Relaxed surfaces of Be2NiPt (Fm-3m)

Miller indices refer to the conventional cell with roughly a = 5.4 Å. A slab's termination, or an adsorbate's site, needn't be the most stable one. Unless it was free, the lattice is the bulk crystal's, which may come from another functional.

A (110) slab (14 Be, 7 Ni and 7 Pt atoms), relaxed in r2SCAN:
28
Lattice="3.8466 0 0 0 5.4399 0 0 0 25.7597" pbc="T T F"
Be 1.923 1.364 7.058
Be 1.923 4.076 7.058
Ni 0 0 7.218
Pt 0 2.72 7.156
Pt 1.923 0 9.045
Be 0 1.384 9.008
Be 0 4.056 9.008
Ni 1.923 2.72 9.075
Be 1.923 1.36 10.941
Be 1.923 4.08 10.941
Ni 0 0 10.966
Pt 0 2.72 10.971
Pt 1.923 0 12.88
Be 0 1.358 12.88
Ni 1.923 2.72 12.88
Be 0 4.082 12.88
Ni 0 0 14.793
Be 1.923 1.36 14.819
Pt 0 2.72 14.789
Be 1.923 4.08 14.819
Pt 1.923 0 16.715
Ni 1.923 2.72 16.684
Be 0 1.384 16.751
Be 0 4.056 16.751
Ni 0 0 18.542
Pt 0 2.72 18.604
Be 1.923 1.364 18.702
Be 1.923 4.076 18.702

A (100) slab (24 Be, 12 Ni and 12 Pt atoms), relaxed in r2SCAN:
48
Lattice="5.4399 0 0 0 5.4399 0 0 0 30.5396" pbc="T T F"
Be 1.36 1.36 7.372
Be 1.36 4.08 7.372
Pt 2.767 0 8.405
Pt 5.393 2.72 8.405
Ni 5.414 0 8.466
Ni 2.746 2.72 8.466
Be 1.36 1.36 9.714
Be 1.36 4.08 9.714
Be 4.08 1.36 9.801
Be 4.08 4.08 9.801
Pt 0.016 0 11.178
Ni 2.721 0 11.199
Pt 2.704 2.72 11.178
Ni 5.439 2.72 11.199
Be 1.36 1.36 12.54
Be 4.08 1.36 12.517
Be 1.36 4.08 12.54
Be 4.08 4.08 12.517
Pt 2.725 0 13.912
Ni 5.438 0 13.909
Ni 2.721 2.72 13.909
Pt 5.435 2.72 13.912
Be 1.36 1.36 15.261
Be 4.08 1.36 15.278
Be 1.36 4.08 15.261
Be 4.08 4.08 15.278
Pt 0.005 0 16.628
Ni 2.718 0 16.63
Ni 0.002 2.72 16.63
Pt 2.715 2.72 16.628
Be 1.36 1.36 18.022
Be 4.08 1.36 17.999
Be 1.36 4.08 18.022
Be 4.08 4.08 17.999
Ni 0.001 0 19.341
Ni 2.719 2.72 19.341
Pt 2.736 0 19.361
Pt 5.424 2.72 19.361
Be 1.36 1.36 20.739
Be 1.36 4.08 20.739
Be 4.08 1.36 20.826
Be 4.08 4.08 20.826
Pt 0.047 0 22.134
Ni 2.694 0 22.074
Ni 0.026 2.72 22.074
Pt 2.673 2.72 22.134
Be 4.08 1.36 23.168
Be 4.08 4.08 23.168

A (111) slab (20 Be, 10 Ni and 10 Pt atoms), relaxed in r2SCAN:
40
Lattice="3.8466 0 0 0 6.6625 0 0 0 29.9236" pbc="T T F"
Ni 0 6.632 7.44
Be 1.923 5.481 7.935
Be 0 2.228 8.028
Pt 1.923 1.105 8.664
Pt 0 4.431 8.731
Be 1.923 3.298 9.279
Be 0 0.02 9.543
Ni 0 2.229 10.298
Ni 1.923 5.532 10.335
Be 1.923 1.096 10.976
Be 0 4.45 11.027
Pt 1.923 3.315 11.815
Pt 0 0.011 11.855
Be 0 2.228 12.607
Be 1.923 5.541 12.606
Ni 1.923 1.109 13.409
Ni 0 4.44 13.392
Be 0 0 14.191
Be 1.923 3.331 14.153
Pt 0 2.221 14.962
Pt 1.923 5.552 14.962
Be 0 4.442 15.733
Be 1.923 1.11 15.771
Ni 0 0.001 16.531
Ni 1.923 3.332 16.515
Be 0 2.213 17.316
Be 1.923 5.563 17.317
Pt 1.923 1.126 18.108
Pt 0 4.431 18.068
Be 1.923 3.345 18.948
Be 0 6.654 18.896
Ni 0 2.212 19.626
Ni 1.923 5.572 19.588
Be 0 4.421 20.381
Be 1.923 1.144 20.645
Pt 0 0.011 21.192
Pt 1.923 3.337 21.259
Be 0 2.214 21.896
Be 1.923 5.623 21.988
Ni 0 4.472 22.483

A (331) slab (36 Be, 18 Ni and 18 Pt atoms), relaxed in r2SCAN:
72
Lattice="7.6932 0 0 1.9233 8.3834 0 0 0 25.4519" pbc="T T F"
Ni 1.923 8.139 7.379
Be 3.84 6.906 7.575
Be 7.701 6.902 7.571
Pt 1.926 5.589 7.827
Pt 5.768 5.582 7.889
Be 3.829 4.279 8.001
Be 7.712 4.283 8.005
Ni 1.932 3.042 8.476
Ni 5.761 3.018 8.48
Be 3.847 1.745 8.6
Be 7.692 1.791 8.551
Pt 1.933 0.449 8.924
Pt 5.758 0.437 8.923
Be 5.768 7.537 9.109
Be 1.923 7.418 9.322
Ni 7.677 6.15 9.67
Ni 3.861 6.156 9.673
Be 1.919 4.823 9.947
Be 5.773 4.798 9.975
Pt 3.846 3.512 10.269
Pt 7.693 3.495 10.261
Be 1.926 2.163 10.527
Be 5.766 2.163 10.529
Ni 3.847 0.864 10.841
Ni 7.692 0.876 10.891
Be 3.841 7.971 11.093
Be 7.698 7.966 11.091
Pt 1.925 6.616 11.486
Pt 5.768 6.631 11.462
Be 3.851 5.274 11.822
Be 7.688 5.283 11.792
Ni 1.922 3.957 12.125
Ni 5.772 3.959 12.126
Be 3.849 2.64 12.423
Be 7.691 2.63 12.422
Pt 1.94 1.326 12.725
Pt 5.753 1.321 12.727
Be 3.844 0.007 13.029
Be 7.696 0.018 13.03
Ni 3.844 7.072 13.326
Ni 7.695 7.073 13.327
Be 5.765 5.757 13.63
Be 1.928 5.748 13.66
Pt 3.849 4.4 13.99
Pt 7.691 4.415 13.966
Be 1.919 3.064 14.361
Be 5.775 3.06 14.359
Ni 3.846 1.783 14.611
Ni 7.695 1.771 14.561
Be 1.927 0.484 14.923
Be 5.767 0.484 14.925
Pt 1.923 7.536 15.191
Pt 5.771 7.519 15.183
Be 3.843 6.233 15.477
Be 7.698 6.208 15.505
Ni 1.939 4.881 15.782
Ni 5.755 4.875 15.779
Be 7.693 3.612 16.13
Be 3.848 3.494 16.343
Pt 1.935 2.211 16.529
Pt 5.76 2.198 16.528
Be 3.846 0.903 16.852
Be 7.694 0.857 16.901
Ni 3.856 8.013 16.972
Ni 7.684 7.989 16.976
Be 1.904 6.748 17.447
Be 5.787 6.752 17.451
Pt 3.848 5.449 17.563
Pt 7.691 5.441 17.625
Be 1.915 4.129 17.881
Be 5.777 4.125 17.877
Ni 7.693 2.892 18.073

A (210) slab (36 Be, 18 Ni and 18 Pt atoms), relaxed in r2SCAN:
72
Lattice="5.4399 0 0 0 12.1639 0 0 0 25.1675" pbc="T T F"
Be 1.385 1.671 7.298
Be 4.055 1.671 7.298
Ni 0 0.04 7.839
Pt 0 6.222 7.842
Pt 2.72 12.143 7.78
Ni 2.72 6.203 7.905
Be 1.3 10.338 8.249
Be 4.14 10.338 8.249
Be 1.358 4.444 8.295
Be 4.082 4.444 8.295
Pt 0 2.608 8.804
Ni 2.72 2.6 8.873
Pt 2.72 8.613 8.864
Ni 0 8.611 8.955
Be 1.354 0.685 9.498
Be 4.086 0.685 9.498
Be 1.358 6.798 9.554
Be 4.082 6.798 9.554
Ni 0 4.906 10.201
Pt 2.72 4.916 10.196
Pt 0 10.979 10.166
Ni 2.72 10.978 10.164
Be 1.344 3.083 10.723
Be 4.095 3.083 10.723
Be 1.394 9.127 10.689
Be 4.046 9.127 10.689
Ni 0 1.256 11.323
Pt 2.72 1.267 11.31
Pt 0 7.321 11.411
Ni 2.72 7.305 11.423
Be 1.381 11.566 11.938
Be 4.059 11.566 11.938
Be 1.353 5.493 12.002
Be 4.087 5.493 12.002
Pt 0 3.649 12.584
Ni 2.72 3.649 12.584
Ni 0 9.731 12.584
Pt 2.72 9.731 12.584
Be 1.353 1.805 13.165
Be 4.087 1.805 13.165
Be 1.381 7.897 13.23
Be 4.059 7.897 13.23
Ni 2.72 12.157 13.744
Ni 0 6.043 13.845
Pt 0 12.141 13.757
Pt 2.72 6.031 13.858
Be 1.344 4.215 14.444
Be 4.095 4.215 14.444
Be 1.394 10.335 14.478
Be 4.046 10.335 14.478
Ni 0 2.392 14.966
Pt 2.72 2.382 14.971
Pt 0 8.483 15.001
Ni 2.72 8.484 15.004
Be 1.358 0.501 15.614
Be 4.082 0.501 15.614
Be 1.354 6.613 15.669
Be 4.086 6.613 15.669
Ni 0 10.852 16.213
Ni 2.72 4.698 16.295
Pt 2.72 10.85 16.303
Pt 0 4.69 16.364
Be 1.358 2.854 16.873
Be 4.082 2.854 16.873
Be 1.3 9.124 16.919
Be 4.14 9.124 16.919
Pt 0 1.076 17.326
Ni 2.72 1.095 17.262
Ni 0 7.259 17.328
Pt 2.72 7.319 17.387
Be 1.385 5.627 17.869
Be 4.055 5.627 17.869
